Relaxed structures from a DFT study of these cases:
- Mg on In's site with added H near the interface of amorphous Al2O3 on amorphous In3GaZn2O8
- Mg on In's site near the interface of amorphous Al2O3 on amorphous In3GaZn2O8

They can include metastable forms and reference structures, such as a clean host or a free molecule. Learned potentials proposed many of the starting structures, and made any amorphous part.

A periodic cell (Al52Ga10HIn29MgO158Zn20, charge +2), relaxed in r2SCAN:
271
Lattice="11 0 0 0 11 0 0 0 26.1985" pbc="T T T"
O 0.36 10.117 0.2
In 8.306 3.497 0.303
O 7.527 9.448 0.264
In 2.551 3.772 0.62
O 5.583 7.113 0.635
Zn 6.865 0.191 0.828
Zn 3.548 0.378 0.762
O 9.243 5.17 1.027
Ga 5.745 5.226 1.065
In 3.5 7.458 1.101
In 9.394 9.147 1.113
O 5.96 3.174 1.168
O 1.348 7.766 1.181
O 3.863 5.218 1.435
In 0.101 6.068 1.415
Zn 0.064 2.469 1.572
O 9.193 2.279 1.721
O 3.284 9.71 1.734
O 3.306 2.065 1.92
Zn 1.343 9.734 1.949
O 1.039 4.008 2.276
O 9.425 7.509 2.44
O 5.856 0.103 2.492
O 0.868 0.835 2.557
O 8.858 10.562 2.593
Zn 8.456 5.728 2.709
In 5.331 2.131 2.827
O 6.521 5.618 2.806
O 3.97 7.302 3.169
Zn 4.149 5.215 3.418
Ga 10.349 0.14 3.501
Ga 2.35 1.559 3.459
Zn 8.883 2.757 3.535
O 0.581 6.548 3.627
O 0.248 9.476 3.637
In 4.315 9.507 3.551
O 7.172 1.998 3.957
O 9.439 4.529 4.043
Ga 10.195 7.757 4.134
In 7.288 10.716 4.178
O 3.592 0.431 4.292
O 4.725 3.553 4.26
In 0.657 4.476 4.316
Zn 2.335 7.159 4.273
O 6.144 8.957 4.315
O 10.04 1.522 4.631
In 6.427 6.908 4.594
O 2.671 5.323 4.821
O 1.794 2.6 4.88
O 8.546 7.147 5.057
O 2.967 8.761 5.219
Zn 1.192 9.512 5.37
O 8.851 10.174 5.612
In 6.376 2.902 5.662
O 6.864 5.025 5.774
O 10.863 8.128 5.91
O 6.414 0.553 6.036
Zn 4.367 0.542 6.059
In 3.218 3.87 6.104
In 8.991 5.042 6.085
O 0.137 4.874 6.326
O 5.139 6.911 6.299
In 9.157 1.048 6.495
Zn 1.22 1.611 6.487
O 4.581 2.413 6.672
O 8.195 2.989 6.806
In 8.899 8.433 6.878
O 1.197 10.697 6.852
Zn 0.436 6.606 7.069
In 3.908 8.318 7.113
Zn 5.854 5.499 7.376
O 10.668 2.002 7.475
O 4.334 10.356 7.628
O 2.157 2.88 7.693
O 9.407 6.464 7.684
O 1.819 7.816 7.868
O 7.167 8.771 8.001
In 6.468 10.806 8.049
O 4.207 4.763 8.178
Ga 0.953 9.51 8.219
O 8.407 0.601 8.445
In 4.025 2.614 8.738
O 10.202 9.204 8.797
In 7.819 2.807 8.908
O 5.976 1.757 8.974
In 0.407 3.06 9.048
O 6.86 4.869 8.954
O 4.355 8.091 9.239
Zn 8.68 5.649 9.272
O 9.518 3.912 9.733
Zn 2.387 7.554 9.807
O 1.84 9.723 9.84
In 6.577 8.196 9.921
In 3.974 10.172 9.889
O 3.272 1.149 10.04
In 4.875 5.245 10.17
O 6.093 10.236 10.224
In 9.289 0.133 10.268
Ga 10.201 8.092 10.328
O 10.874 1.43 10.387
O 1.882 3.69 10.352
O 8.548 7.244 10.427
O 0.601 6.95 10.539
Zn 1.492 0.482 10.664
O 4.671 3.279 10.796
O 8.01 1.765 10.925
Zn 6.016 1.681 10.978
O 3.255 6.38 11.118
O 6.027 6.615 11.2
Ga 3.034 2.713 11.588
In 1.487 5.303 11.641
O 9.948 9.535 11.557
In 9.354 3.076 11.876
O 3.738 9.517 12.019
Zn 7.855 6.393 12.132
Mg 4.517 7.566 12.208
O 2.103 1.281 12.351
O 10.874 4.353 12.542
O 7.935 4.528 12.559
O 5.279 1.212 12.694
O 2.83 4.097 12.839
O 6.11 8.584 12.771
Zn 5.438 10.334 12.862
O 10.012 1.48 13.255
Ga 9.935 8.915 13.325
O 8.661 7.575 13.484
Ga 0.82 1.395 13.623
In 2.381 9.421 13.559
O 0.618 8.181 13.749
H 2.884 6.647 13.838
O 3.439 7.435 13.917
Ga 5.886 2.035 14.216
O 5.644 3.876 14.192
Al 7.5 4.218 14.245
Al 0.052 4.262 14.284
Zn 3.787 4.325 14.42
O 7.685 2.425 14.473
O 1.213 10.846 14.53
In 7.107 8.504 14.592
O 6.355 10.502 14.644
O 1.214 5.498 14.734
O 0.892 2.805 14.774
O 9.407 9.919 14.81
O 9.443 4.535 14.978
In 9.121 1.086 15.193
Al 0.705 7.117 15.18
O 7.232 5.687 15.335
O 3.105 9.401 15.573
O 5.204 1.577 15.922
O 3.966 5.797 15.853
O 10.116 7.261 15.934
Al 3.658 7.684 15.938
O 5.578 7.681 15.923
Al 8.915 5.93 15.958
O 2.953 3.53 16.246
Al 1.82 10.477 16.227
Al 6.109 0.075 16.289
Al 9.691 8.995 16.347
Al 5.702 5.84 16.364
O 1.936 7.129 16.403
Al 2.216 5.243 16.52
Al 1.175 2.603 16.561
O 7.999 8.52 16.617
O 10.326 2.023 16.715
O 7.798 0.391 16.777
O 2.041 1.099 16.828
O 0.268 9.694 16.911
Al 4.471 2.873 16.951
O 0.53 4.276 17.079
O 5.676 4.181 17.199
Al 9.722 3.546 17.442
O 5.454 9.86 17.377
O 8.83 5.125 17.524
Al 6.469 8.271 17.493
O 7.976 2.861 17.856
O 6.578 6.406 17.944
O 3.916 7.777 17.88
Al 7.205 4.443 18.109
O 2.569 10.213 18.158
O 2.471 5.309 18.319
Al 7.88 1.199 18.35
O 4.156 2.013 18.434
Al 4.087 9.426 18.393
Al 0.806 9.598 18.649
Al 2.499 1.093 18.683
O 1.374 2.542 18.725
Al 2.676 6.953 18.852
Al 1.083 4.367 19.024
O 6.433 0.584 19.184
O 10.135 3.469 19.233
O 1.296 7.988 19.163
O 6.779 8.553 19.245
O 10.113 9.084 19.247
O 9.296 0.852 19.367
O 0.784 0.191 19.533
Al 10.849 1.83 19.527
O 0.003 5.727 19.496
Al 7.174 6.816 19.674
Al 5.027 1.543 19.941
O 7.452 4.75 19.866
Al 10.632 7.432 19.896
Al 9.384 5.026 20.003
O 8.889 6.81 20.029
O 4.5 9.383 20.163
Al 6.352 9.993 20.321
Al 9.439 10.327 20.27
O 3.32 0.865 20.377
O 3.414 6.774 20.462
O 1.847 4.268 20.815
O 5.857 2.853 20.927
O 5.902 6.409 20.867
O 7.943 10.195 21.104
O 0.425 1.893 21.254
Al 6.077 4.66 21.299
Al 4.778 7.768 21.27
O 5.525 0.381 21.414
Al 0.93 0.18 21.451
Al 2.922 5.484 21.544
Al 3.764 10.496 21.501
O 0.108 7.436 21.622
O 2.059 9.822 21.557
O 9.73 4.667 21.716
O 10.398 10.377 21.728
Al 1.381 3.086 22.047
O 6.122 8.783 21.968
O 4.325 4.583 22.178
Al 6.399 1.728 22.256
Al 1.683 8.158 22.389
Al 0.097 5.746 22.543
O 3.596 8.229 22.58
O 8.095 2.147 22.696
O 1.872 6.301 22.702
Al 7.535 9.492 22.671
O 7.128 4.781 22.812
Al 8.688 3.878 22.912
O 2.765 2.393 22.963
O 0.676 4.057 23.282
O 3.932 10.883 23.326
O 0.975 0.413 23.438
Al 10.447 9.979 23.434
Al 4.105 3.419 23.509
O 8.979 8.855 23.476
O 5.548 2.382 23.683
O 7.006 10.964 23.651
Al 2.61 0.871 23.881
O 0.733 8.786 23.869
O 10.101 5.965 23.969
O 4.991 6.376 24.103
Al 8.32 1.198 24.232
Al 6.545 5.707 24.237
Al 4.113 7.839 24.208
Al 5.351 10.729 24.383
Al 9.28 7.376 24.481
O 9.777 0.271 24.564
O 9.277 3.509 24.554
O 7.563 7.06 24.835
O 5.349 9.026 24.831
Al 10.987 4.043 24.893
Al 0.462 0.684 25.346
O 3.983 3.395 25.291
O 2.793 8.015 25.349
O 2.29 0.745 25.566
Al 5.654 2.583 25.604
O 6.573 4.551 25.58
Al 1.004 8.432 25.643
O 7.424 1.744 25.661
O 5.15 0.735 25.84
O 0.335 2.426 25.806
Al 6.54 8.155 25.826
O 10.236 7.827 25.886
O 1.03 5.01 25.973

A periodic cell (Al52Ga10HIn29MgO158Zn20, charge -1, net moment 1 μB), relaxed in r2SCAN:
271
Lattice="11 0 0 0 11 0 0 0 26.1985" pbc="T T T"
O 7.546 9.482 0.234
O 0.341 10.072 0.192
In 8.236 3.528 0.413
In 2.561 3.761 0.647
O 5.548 7.171 0.621
Zn 6.957 0.249 0.823
Zn 3.597 0.355 0.772
O 9.218 5.197 1.012
Ga 5.735 5.28 1.056
In 3.467 7.466 1.103
O 1.311 7.734 1.147
In 9.397 9.107 1.091
O 5.973 3.191 1.151
O 3.858 5.231 1.418
In 0.095 6.021 1.427
Zn 0.054 2.423 1.627
O 9.183 2.252 1.72
O 3.271 9.688 1.732
O 3.291 2.048 1.906
Zn 1.334 9.72 1.958
O 1.032 3.997 2.262
O 5.865 0.122 2.428
O 9.446 7.494 2.418
O 0.866 0.798 2.573
O 8.857 10.53 2.572
Zn 8.459 5.733 2.733
In 5.333 2.127 2.811
O 6.523 5.639 2.764
O 3.934 7.28 3.161
Zn 4.148 5.211 3.432
Ga 10.325 0.099 3.529
Ga 2.351 1.547 3.475
Zn 8.88 2.734 3.554
O 0.577 6.518 3.616
O 0.242 9.442 3.629
In 4.292 9.474 3.569
O 7.163 1.981 3.954
O 9.444 4.516 4.031
Ga 10.197 7.735 4.134
O 4.72 3.541 4.216
O 6.159 8.94 4.224
In 7.274 10.714 4.171
O 3.604 0.414 4.273
In 0.654 4.448 4.33
Zn 2.319 7.136 4.305
O 10.032 1.503 4.631
In 6.426 6.902 4.607
O 2.663 5.302 4.828
O 1.781 2.593 4.879
O 8.55 7.138 5.031
O 2.96 8.744 5.214
Zn 1.182 9.493 5.374
In 6.338 2.904 5.65
O 8.858 10.166 5.59
O 6.856 5.013 5.718
O 10.862 8.097 5.906
O 6.396 0.527 6.035
Zn 4.348 0.532 6.064
In 8.968 5.01 6.09
In 3.162 3.908 6.202
O 0.12 4.851 6.332
O 5.154 6.94 6.295
In 9.125 1.043 6.512
Zn 1.198 1.582 6.499
O 4.545 2.405 6.644
O 8.15 2.977 6.8
In 8.892 8.427 6.881
O 1.224 10.659 6.856
Zn 0.404 6.579 7.099
In 3.884 8.29 7.128
Zn 5.864 5.499 7.365
O 10.634 1.938 7.507
O 4.317 10.344 7.638
O 2.133 2.844 7.725
O 9.37 6.444 7.681
O 1.796 7.781 7.883
O 7.158 8.783 8.004
O 4.172 4.739 8.13
In 6.443 10.806 8.071
Ga 0.917 9.478 8.207
O 8.369 0.601 8.482
In 4.006 2.587 8.73
O 10.167 9.154 8.778
In 7.793 2.82 8.912
O 5.949 1.743 8.996
In 0.364 3.025 9.044
O 6.847 4.851 8.962
O 4.346 8.057 9.232
Zn 8.646 5.647 9.295
O 9.499 3.917 9.777
O 1.785 9.708 9.83
Zn 2.332 7.564 9.852
In 6.537 8.15 9.898
In 3.917 10.15 9.862
O 3.227 1.138 10.042
In 4.799 5.278 10.113
In 9.224 0.151 10.326
Ga 10.153 8.085 10.339
O 6.041 10.184 10.291
O 10.825 1.43 10.447
O 1.793 3.683 10.386
O 8.504 7.233 10.465
O 0.542 6.939 10.58
Zn 1.444 0.463 10.662
O 4.609 3.311 10.775
Zn 5.984 1.822 11.011
O 7.974 1.817 10.974
O 3.207 6.372 11.139
O 5.98 6.574 11.199
Ga 2.983 2.709 11.572
O 9.929 9.517 11.59
In 1.442 5.3 11.673
In 9.335 3.118 11.917
O 3.665 9.429 11.949
Zn 7.764 6.437 12.197
Mg 4.513 7.549 12.221
O 2.091 1.249 12.352
Zn 5.511 10.301 12.497
O 5.266 1.164 12.661
O 10.813 4.406 12.654
O 7.909 4.557 12.677
O 2.768 4.061 12.845
O 6.122 8.557 12.803
O 10.025 1.517 13.309
Ga 9.944 8.865 13.345
In 2.411 9.426 13.549
Ga 0.835 1.389 13.639
O 8.652 7.549 13.575
O 0.638 8.175 13.793
H 2.908 6.623 13.862
O 3.45 7.421 13.947
O 5.53 3.661 14.223
Al 7.256 4.117 14.239
Ga 5.914 1.76 14.264
Al 0.113 4.242 14.37
Zn 3.715 4.196 14.431
O 7.672 2.392 14.51
O 1.24 10.84 14.545
In 7.1 8.659 14.58
O 6.428 10.676 14.704
O 0.975 2.785 14.804
O 1.274 5.5 14.762
O 9.425 9.915 14.819
In 9.152 1.093 15.228
Al 0.735 7.108 15.216
O 9.624 4.427 15.322
O 7.232 5.545 15.383
O 3.127 9.39 15.586
O 3.987 5.782 15.863
Al 3.682 7.671 15.926
O 5.609 7.672 15.917
O 5.25 1.552 16.047
Al 8.911 5.926 15.988
O 10.137 7.25 15.962
Al 1.848 10.472 16.226
O 2.996 3.514 16.285
Al 9.709 8.99 16.349
Al 6.198 0.09 16.396
Al 5.702 5.837 16.392
O 1.964 7.127 16.445
Al 2.267 5.241 16.548
Al 1.238 2.592 16.597
O 8.012 8.517 16.612
O 10.397 2.016 16.746
O 2.095 1.083 16.848
O 7.901 0.368 16.854
O 0.294 9.691 16.913
Al 4.511 2.871 16.994
O 0.631 4.292 17.086
Al 9.777 3.637 17.267
O 5.675 4.196 17.258
O 5.489 9.841 17.398
Al 6.491 8.257 17.492
O 8.853 5.208 17.62
O 8.015 2.904 17.776
O 3.946 7.766 17.893
O 6.584 6.421 17.952
Al 7.231 4.458 18.112
O 2.598 10.212 18.184
Al 7.929 1.271 18.365
O 2.528 5.311 18.351
Al 4.108 9.415 18.39
O 4.167 2.041 18.491
Al 0.828 9.616 18.65
Al 2.528 1.098 18.706
O 1.426 2.558 18.725
Al 2.686 6.963 18.863
Al 1.093 4.389 19.005
O 10.183 3.506 19.132
O 6.456 0.636 19.154
O 1.32 8.017 19.177
O 6.796 8.561 19.249
O 10.128 9.115 19.242
O 9.317 0.91 19.397
O 0.037 5.777 19.43
O 0.797 0.217 19.513
Al 10.869 1.876 19.481
Al 7.187 6.824 19.684
O 7.45 4.758 19.867
Al 9.416 5.051 19.878
Al 10.642 7.455 19.892
Al 5.052 1.571 19.982
O 8.9 6.828 20.009
O 4.516 9.393 20.159
Al 6.363 10.018 20.295
Al 9.456 10.365 20.258
O 3.313 0.882 20.413
O 3.408 6.801 20.49
O 1.831 4.308 20.841
O 5.908 6.423 20.872
O 5.887 2.857 20.975
O 7.952 10.231 21.074
O 0.438 1.92 21.224
Al 6.11 4.664 21.308
Al 4.793 7.785 21.28
Al 0.949 0.211 21.428
O 5.546 0.394 21.382
O 2.056 9.831 21.539
Al 3.77 10.497 21.497
O 9.798 4.664 21.587
Al 2.912 5.514 21.578
O 0.095 7.467 21.614
O 10.407 10.422 21.717
O 6.135 8.812 21.97
Al 1.351 3.119 22.052
O 4.33 4.607 22.184
Al 6.483 1.701 22.313
Al 1.662 8.165 22.369
Al 0.06 5.777 22.481
O 3.592 8.266 22.574
O 8.147 2.306 22.682
O 1.844 6.306 22.743
Al 7.521 9.595 22.663
O 7.151 4.87 22.823
Al 8.795 4.12 22.949
O 2.739 2.442 22.99
O 0.594 4.054 23.299
O 3.952 10.927 23.298
O 0.997 0.438 23.414
Al 10.43 10.019 23.417
Al 4.114 3.438 23.505
O 8.951 8.922 23.467
O 6.984 0.098 23.561
O 5.557 2.417 23.684
O 9.775 5.902 23.74
O 0.715 8.815 23.849
Al 2.625 0.89 23.871
O 4.958 6.423 24.093
Al 6.515 5.765 24.235
Al 4.102 7.897 24.207
Al 8.54 1.547 24.263
Al 9.208 7.394 24.409
Al 5.38 10.8 24.357
O 9.812 0.34 24.553
O 9.314 3.374 24.586
O 7.511 7.127 24.831
O 5.342 9.094 24.814
Al 0.05 3.852 24.946
O 3.978 3.405 25.29
O 2.775 8.039 25.338
Al 0.509 0.613 25.357
O 2.328 0.64 25.549
O 7.442 1.795 25.65
Al 5.657 2.595 25.591
O 6.565 4.611 25.577
Al 0.981 8.41 25.617
O 5.163 0.773 25.827
O 10.224 7.777 25.791
Al 6.513 8.22 25.829
O 0.418 2.335 25.852
O 0.994 4.957 25.949

A periodic cell (Al52Ga10HIn29MgO158Zn20, charge -1, net moment 1 μB), relaxed in r2SCAN:
271
Lattice="11 0 0 0 11 0 0 0 26.1985" pbc="T T T"
O 7.541 9.476 0.246
O 0.347 10.075 0.196
In 8.237 3.521 0.408
In 2.557 3.772 0.643
O 5.55 7.162 0.617
Zn 6.943 0.243 0.829
Zn 3.589 0.367 0.779
O 9.222 5.198 1.003
Ga 5.736 5.274 1.053
In 3.474 7.473 1.105
In 9.393 9.112 1.108
O 5.968 3.193 1.155
O 1.319 7.735 1.155
O 3.858 5.237 1.415
In 0.098 6.025 1.442
Zn 0.057 2.446 1.627
O 9.187 2.265 1.727
O 3.277 9.697 1.735
O 3.296 2.067 1.903
Zn 1.34 9.724 1.959
O 1.032 4.018 2.272
O 5.864 0.138 2.437
O 9.448 7.498 2.437
O 0.873 0.811 2.56
O 8.864 10.546 2.574
Zn 8.463 5.738 2.723
In 5.332 2.142 2.826
O 6.529 5.643 2.76
O 3.952 7.293 3.16
Zn 4.16 5.235 3.422
Ga 10.337 0.116 3.52
Ga 2.352 1.561 3.464
Zn 8.891 2.767 3.555
O 0.588 6.543 3.637
O 0.251 9.459 3.631
In 4.309 9.496 3.568
O 7.175 2.008 3.949
O 9.46 4.547 4.037
O 4.729 3.571 4.225
Ga 10.203 7.756 4.154
O 6.183 8.952 4.197
In 7.287 10.733 4.17
O 3.616 0.442 4.266
In 0.668 4.473 4.347
Zn 2.339 7.163 4.309
O 10.056 1.53 4.614
In 6.442 6.922 4.597
O 2.677 5.33 4.826
O 1.798 2.616 4.865
O 8.559 7.169 5.057
O 3 8.76 5.218
Zn 1.212 9.496 5.368
O 8.87 10.187 5.589
In 6.375 2.922 5.658
O 6.87 5.035 5.713
O 10.874 8.135 5.922
O 6.399 0.535 6.013
Zn 4.353 0.56 6.062
In 8.985 5.063 6.091
In 3.223 3.917 6.154
O 5.219 7.012 6.321
O 0.134 4.876 6.358
In 9.167 1.075 6.49
Zn 1.255 1.585 6.48
O 4.583 2.428 6.644
O 8.21 3.014 6.776
O 1.321 10.673 6.834
In 8.886 8.471 6.909
Zn 0.431 6.623 7.107
In 3.934 8.344 7.155
Zn 5.904 5.548 7.365
O 10.709 1.849 7.543
O 4.331 10.392 7.643
O 2.178 2.879 7.68
O 9.408 6.504 7.686
O 1.839 7.839 7.888
O 4.215 4.782 8.125
O 7.222 8.829 8.146
In 6.457 10.83 8.055
Ga 0.976 9.543 8.215
O 8.385 0.633 8.42
In 4.037 2.66 8.739
O 10.215 9.258 8.811
O 5.98 1.812 8.93
In 7.829 2.851 8.89
O 6.897 4.881 8.945
In 0.43 3.086 8.973
Zn 8.671 5.695 9.281
O 4.409 8.156 9.288
O 9.566 3.954 9.685
Zn 2.41 7.624 9.833
O 1.818 9.796 9.848
In 3.95 10.215 9.903
O 3.288 1.211 10.067
In 4.888 5.311 10.096
In 6.597 8.311 10.124
In 9.321 0.138 10.206
O 1.905 3.696 10.313
Ga 10.21 8.122 10.335
O 6.055 10.388 10.27
O 10.849 1.516 10.458
O 0.605 6.98 10.525
O 8.565 7.27 10.468
Zn 1.49 0.558 10.683
O 4.725 3.353 10.822
Zn 6.053 1.629 10.922
O 8.043 1.779 10.897
O 3.276 6.413 11.091
O 6.041 6.559 11.252
Ga 3.08 2.762 11.584
In 1.506 5.326 11.557
O 9.973 9.539 11.587
In 9.489 3.039 11.768
O 3.708 9.505 12.006
Zn 7.87 6.37 12.134
Mg 4.545 7.597 12.235
O 2.111 1.362 12.358
O 10.94 4.348 12.537
O 8.05 4.49 12.524
O 6.245 8.668 12.591
O 5.288 1.29 12.673
Zn 5.437 10.388 12.744
O 2.86 4.167 12.804
H 5.493 4.006 12.966
O 10.028 1.502 13.308
Ga 9.951 8.867 13.328
O 8.674 7.523 13.549
Ga 0.852 1.363 13.646
In 2.432 9.271 13.582
O 0.622 8.115 13.778
O 5.703 3.933 13.912
O 3.543 7.375 13.964
Zn 3.45 5.366 14.052
Ga 5.894 2.022 14.209
Al 7.706 4.207 14.217
Al 0.111 4.219 14.267
In 7.08 8.567 14.503
O 1.258 10.787 14.495
O 7.66 2.455 14.584
O 6.32 10.531 14.645
O 0.904 2.765 14.811
O 1.27 5.429 14.796
O 9.426 9.902 14.806
O 9.492 4.551 14.951
In 9.136 1.075 15.207
Al 0.761 7.063 15.202
O 7.251 5.597 15.334
O 3.104 9.371 15.625
O 5.201 1.618 15.907
O 3.991 5.752 15.908
Al 3.682 7.653 15.883
O 5.619 7.655 15.895
Al 8.928 5.941 15.956
O 10.169 7.227 15.962
Al 1.808 10.454 16.201
Al 6.106 0.091 16.281
Al 9.71 8.958 16.324
O 2.874 3.488 16.424
Al 5.73 5.817 16.354
O 1.971 7.082 16.444
Al 1.206 2.599 16.596
Al 2.244 5.183 16.581
O 8.021 8.476 16.585
O 10.326 2.004 16.744
O 7.798 0.382 16.781
O 2.011 1.053 16.857
O 0.274 9.675 16.914
Al 4.43 2.878 16.956
O 0.504 4.261 17.125
O 5.686 4.152 17.172
O 5.465 9.854 17.358
Al 9.74 3.532 17.457
O 8.832 5.106 17.513
Al 6.487 8.261 17.457
O 7.984 2.849 17.871
O 6.588 6.385 17.928
O 3.954 7.751 17.889
Al 7.207 4.424 18.095
O 2.582 10.199 18.206
Al 7.887 1.188 18.35
O 4.177 1.974 18.44
O 2.473 5.298 18.377
Al 4.101 9.406 18.371
Al 2.506 1.075 18.697
Al 0.817 9.591 18.654
O 1.381 2.529 18.764
Al 2.683 6.955 18.849
Al 1.065 4.363 19.04
O 6.44 0.574 19.176
O 10.134 3.455 19.245
O 1.3 7.982 19.168
O 6.778 8.543 19.22
O 10.119 9.077 19.252
O 9.299 0.845 19.37
O 0.773 0.179 19.548
Al 10.851 1.822 19.538
O 10.985 5.732 19.458
Al 7.165 6.806 19.66
O 7.441 4.745 19.854
Al 10.63 7.423 19.899
Al 5.04 1.536 19.963
Al 9.381 5.029 19.967
O 8.874 6.807 20.016
O 4.507 9.377 20.154
Al 6.351 9.986 20.298
Al 9.449 10.321 20.268
O 3.309 0.873 20.404
O 3.39 6.784 20.487
O 1.812 4.285 20.857
O 5.889 6.404 20.852
O 5.87 2.839 20.955
O 7.942 10.194 21.079
O 0.42 1.886 21.269
Al 6.086 4.649 21.303
Al 4.775 7.767 21.271
O 5.531 0.374 21.395
Al 0.933 0.176 21.458
Al 3.763 10.486 21.494
Al 2.898 5.499 21.578
O 0.091 7.436 21.622
O 2.052 9.812 21.55
O 9.77 4.655 21.654
O 10.389 10.391 21.736
O 6.127 8.785 21.964
Al 1.345 3.095 22.071
O 4.318 4.589 22.178
Al 6.456 1.688 22.3
Al 1.657 8.143 22.378
Al 0.062 5.761 22.527
O 3.587 8.246 22.574
O 8.125 2.271 22.68
Al 7.511 9.565 22.67
O 7.133 4.849 22.819
O 1.847 6.29 22.758
O 2.737 2.417 22.994
Al 8.75 4.05 22.962
O 0.604 4.04 23.315
O 3.942 10.906 23.306
O 0.99 0.408 23.434
Al 10.418 9.993 23.438
Al 4.105 3.424 23.506
O 8.939 8.899 23.483
O 6.989 0.078 23.575
O 5.549 2.402 23.681
O 9.824 5.899 23.814
Al 2.619 0.871 23.882
O 0.705 8.788 23.858
O 4.954 6.408 24.09
Al 6.51 5.753 24.235
Al 4.101 7.884 24.206
Al 8.495 1.485 24.263
Al 9.213 7.383 24.441
Al 5.373 10.789 24.362
O 9.798 0.32 24.563
O 9.292 3.356 24.585
O 7.51 7.11 24.836
O 5.348 9.079 24.808
Al 0.022 3.871 24.952
O 3.977 3.405 25.289
O 2.779 8.043 25.342
Al 0.497 0.619 25.366
O 2.318 0.661 25.561
Al 5.65 2.591 25.596
O 6.564 4.594 25.571
Al 0.982 8.41 25.629
O 7.428 1.781 25.661
O 5.152 0.766 25.826
O 10.218 7.79 25.822
Al 6.517 8.212 25.831
O 0.394 2.343 25.852
O 0.989 4.961 25.956
